Relaxed structures: Pnma YF3(010) on P42/nmc HfO2(100)

2 cells of YF3(010) on 3 of HfO2(100), with [100] along [011]; the film is strained by +1.7% and −2.0% in the plane and +0.5% along its normal. The learned potential PET-MAD placed the film on the substrate, for up to three pairs of terminations. DFT then relaxed up to 6 Å on each side of the interface, with the rest of the substrate held and the rest of the film rigid, and the same atoms of each slab alone.

The interface (72 F, 33 Hf, 66 O and 24 Y atoms), relaxed in r2SCAN+rVV10:
195
Lattice="3.5642 5.1523 0 -7.1284 5.1523 0 0 0 53.76" pbc="T T F"
O -1.783 3.343 7.319
O 1.781 3.343 7.319
O -5.347 6.063 7.253
O -1.782 6.063 7.253
O 1.782 6.063 7.253
O -1.783 8.495 7.319
Hf -0.001 2.046 7.594
Hf -3.565 7.199 7.594
Hf -0.001 7.199 7.594
Hf -5.346 4.676 8.858
Hf -1.782 4.676 8.858
Hf 1.782 4.676 8.858
O 0.001 0.693 9.105
O -3.563 5.846 9.105
O 0.001 5.846 9.105
O -3.565 3.313 9.152
O -0.001 3.313 9.152
O -3.565 8.465 9.152
O -5.348 4.135 10.918
O -1.784 4.135 10.918
O 1.78 4.135 10.918
O -1.782 1.568 11.075
Hf 0.002 2.522 11.085
O -5.346 6.72 11.075
O -1.782 6.72 11.075
Hf -3.562 7.675 11.085
Hf 0.002 7.675 11.085
O 0 1.038 12.758
O -3.564 3.615 12.758
O 0 3.614 12.758
Hf -5.346 5.152 12.758
Hf -1.782 5.152 12.758
Hf 1.782 5.152 12.758
O -3.564 6.191 12.758
O 0 6.191 12.758
O -3.564 8.767 12.758
O -1.782 1.538 14.54
Hf -3.564 2.576 14.54
Hf 0 2.576 14.54
O -5.346 4.114 14.54
O -1.782 4.114 14.54
O 1.782 4.114 14.54
O -5.346 6.69 14.54
O -1.782 6.69 14.54
Hf -3.564 7.728 14.54
O 0 1.038 16.322
O -3.564 3.615 16.322
O 0 3.614 16.322
Hf -5.346 5.152 16.322
Hf -1.782 5.152 16.322
Hf 1.782 5.152 16.322
O -3.564 6.191 16.322
O 0 6.191 16.322
O -3.564 8.767 16.322
O -1.782 1.538 18.104
Hf -3.564 2.576 18.104
Hf 0 2.576 18.104
O -5.346 4.114 18.104
O -1.782 4.114 18.104
O 1.782 4.114 18.104
O -5.346 6.69 18.104
O -1.782 6.69 18.104
Hf -3.564 7.728 18.104
O 0 1.038 19.887
O -3.564 3.615 19.887
O 0 3.614 19.887
Hf -5.346 5.152 19.887
Hf -1.782 5.152 19.887
Hf 1.782 5.152 19.887
O -3.564 6.191 19.887
O 0 6.191 19.887
O -3.564 8.767 19.887
O -1.787 6.757 21.489
O -1.766 1.557 21.644
Hf -0.006 2.582 21.611
Hf -3.562 7.671 21.58
Hf 0.007 7.661 21.575
O -5.332 4.115 21.717
O 1.674 4.143 21.679
O -1.686 4.165 21.73
O -5.35 6.682 21.68
O -3.408 3.468 23.432
O -0.118 5.981 23.425
O -3.753 8.602 23.399
O -3.447 6.015 23.502
O 0.035 0.797 23.58
O 0.012 3.393 23.566
Hf -5.283 4.965 23.59
Hf 1.757 4.83 23.689
Hf -1.744 4.771 23.818
Hf -0.045 7.375 24.965
Hf -3.52 7.457 25.022
O -1.798 8.732 25.028
O 1.692 6.308 25.145
Hf 0.001 2.128 25.166
O 1.78 3.665 25.43
O -5.229 6.289 25.358
O -1.687 3.561 25.515
O -1.781 6.286 25.487
F -0.003 0.19 26.629
F -3.681 2.752 26.942
F -3.747 7.526 27.126
F 0.349 2.565 27.363
F -0.262 5.001 27.361
Y 1.935 4.377 27.744
F -3.199 5.213 27.759
Y -5.386 5.86 27.933
F 1.603 6.479 27.943
Y -1.819 3.437 27.997
Y -1.616 6.827 28.087
F -2.099 8.932 28.096
F -0.068 0.353 29.25
F -4.916 7.676 29.22
F -3.627 2.889 29.383
F -1.341 5.11 29.485
F -1.133 2.699 30.043
F 1.199 4.693 30.015
F -4.745 5.287 30.086
F -2.394 7.263 30.116
Y -0.979 0.81 31.351
Y -4.521 3.401 31.422
Y -4.163 6.988 31.44
F -3.422 9.144 31.441
F 0.799 2.195 31.482
Y -0.551 4.378 31.465
F -2.756 4.742 31.533
F 0.179 6.549 31.476
F -1.389 2.679 32.694
F 1.311 4.582 32.694
F -4.953 5.256 32.694
F -2.253 7.159 32.694
F -0.209 0.545 33.561
F -3.773 3.121 33.561
F -1.067 5.023 33.562
F -4.632 7.599 33.562
F 0.312 2.895 34.843
Y -1.898 3.327 34.844
Y 2.068 4.31 34.844
F -3.252 5.471 34.843
Y -5.463 5.903 34.844
F 0.933 6.317 34.844
Y -1.496 6.886 34.844
F -2.631 8.893 34.844
F -0.206 0.544 36.128
F -3.771 3.12 36.128
F -1.065 5.022 36.125
F -4.629 7.598 36.125
F -1.392 2.679 36.996
F 1.313 4.581 36.994
F -4.956 5.255 36.996
F -2.252 7.157 36.994
Y -0.964 0.816 38.277
F 0.794 2.231 38.279
Y -4.528 3.392 38.277
Y -0.561 4.378 38.277
F -2.77 4.807 38.279
F 0.173 6.538 38.276
Y -4.125 6.954 38.277
F -3.392 9.114 38.276
F -1.389 2.679 39.561
F 1.311 4.582 39.56
F -4.953 5.256 39.561
F -2.253 7.159 39.56
F -0.209 0.545 40.427
F -3.773 3.121 40.427
F -1.067 5.023 40.428
F -4.632 7.599 40.428
F 0.309 2.905 41.702
Y -1.902 3.327 41.716
Y 2.081 4.303 41.72
F -3.256 5.481 41.702
Y -5.466 5.903 41.716
F 0.935 6.314 41.711
Y -1.483 6.879 41.72
F -2.63 8.89 41.711
F -0.198 0.525 43.017
F -3.762 3.101 43.017
F -1.105 5.017 43.019
F -4.669 7.593 43.019
F -1.345 2.659 43.848
F 1.27 4.614 43.846
F -4.909 5.235 43.848
F -2.294 7.19 43.846
Y -1.043 0.845 45.168
Y -4.607 3.421 45.168
Y -0.521 4.318 45.176
F 0.079 6.582 45.207
Y -4.085 6.894 45.176
F -3.486 9.158 45.207
F 0.852 2.182 45.25
F -2.712 4.758 45.25
F -1.319 2.672 46.436
F -4.883 5.249 46.436
F 1.259 4.718 46.453
F -2.305 7.294 46.453

The strained slab of Pnma YF3(010) alone (72 F and 24 Y atoms), relaxed in r2SCAN+rVV10:
96
Lattice="3.5642 5.1523 0 -7.1284 5.1523 0 0 0 33.6" pbc="T T F"
F -0.147 0.425 6.934
F -3.711 3.001 6.934
F -1.144 5.044 6.951
F -4.707 7.62 6.951
F 0.254 2.959 8.128
F -3.31 5.535 8.128
Y -1.939 3.402 8.201
Y 2.158 4.291 8.208
Y -5.503 5.978 8.202
F 1.03 6.281 8.17
Y -1.407 6.867 8.208
F -2.534 8.857 8.17
F -0.162 0.518 9.529
F -3.726 3.094 9.529
F -1.115 5.053 9.529
F -4.679 7.629 9.529
F -1.349 2.69 10.344
F 1.301 4.612 10.346
F -4.914 5.267 10.344
F -2.263 7.189 10.346
Y -0.981 0.833 11.651
F 0.801 2.221 11.664
Y -4.545 3.409 11.651
Y -0.551 4.377 11.653
F -2.763 4.797 11.663
F 0.165 6.549 11.655
Y -4.116 6.953 11.653
F -3.399 9.125 11.654
F -1.387 2.687 12.934
F 1.313 4.59 12.933
F -4.951 5.263 12.934
F -2.251 7.166 12.933
F -0.206 0.552 13.8
F -3.771 3.129 13.8
F -1.065 5.03 13.801
F -4.629 7.607 13.801
F 0.315 2.902 15.082
Y -1.896 3.334 15.083
Y 2.071 4.317 15.083
F -3.25 5.478 15.082
Y -5.46 5.911 15.083
F 0.935 6.325 15.084
Y -1.494 6.893 15.083
F -2.629 8.901 15.084
F -0.204 0.551 16.368
F -3.768 3.127 16.368
F -1.063 5.029 16.364
F -4.627 7.606 16.364
F -1.39 2.687 17.235
F 1.315 4.588 17.233
F -4.954 5.263 17.235
F -2.249 7.164 17.233
Y -0.962 0.823 18.516
F 0.796 2.238 18.518
Y -4.526 3.399 18.516
Y -0.559 4.385 18.516
F -2.768 4.814 18.518
F 0.175 6.545 18.515
Y -4.123 6.961 18.516
F -3.389 9.121 18.515
F -1.387 2.687 19.8
F 1.313 4.59 19.8
F -4.951 5.263 19.8
F -2.251 7.166 19.8
F -0.206 0.552 20.667
F -3.771 3.129 20.667
F -1.065 5.03 20.668
F -4.629 7.607 20.668
F 0.311 2.912 21.942
F -3.253 5.488 21.942
Y -1.9 3.335 21.956
Y 2.084 4.31 21.959
Y -5.464 5.911 21.956
F 0.937 6.321 21.951
Y -1.481 6.887 21.959
F -2.627 8.897 21.951
F -0.196 0.533 23.256
F -3.76 3.109 23.256
F -1.103 5.024 23.259
F -4.667 7.6 23.259
F -1.343 2.667 24.087
F 1.272 4.621 24.086
F -4.907 5.243 24.087
F -2.292 7.197 24.086
Y -1.041 0.852 25.408
Y -4.605 3.428 25.408
Y -0.518 4.326 25.416
F 0.081 6.589 25.447
Y -4.083 6.902 25.416
F -3.483 9.165 25.447
F 0.855 2.189 25.49
F -2.71 4.765 25.49
F -1.317 2.68 26.675
F 1.261 4.725 26.693
F -4.881 5.256 26.675
F -2.303 7.301 26.693
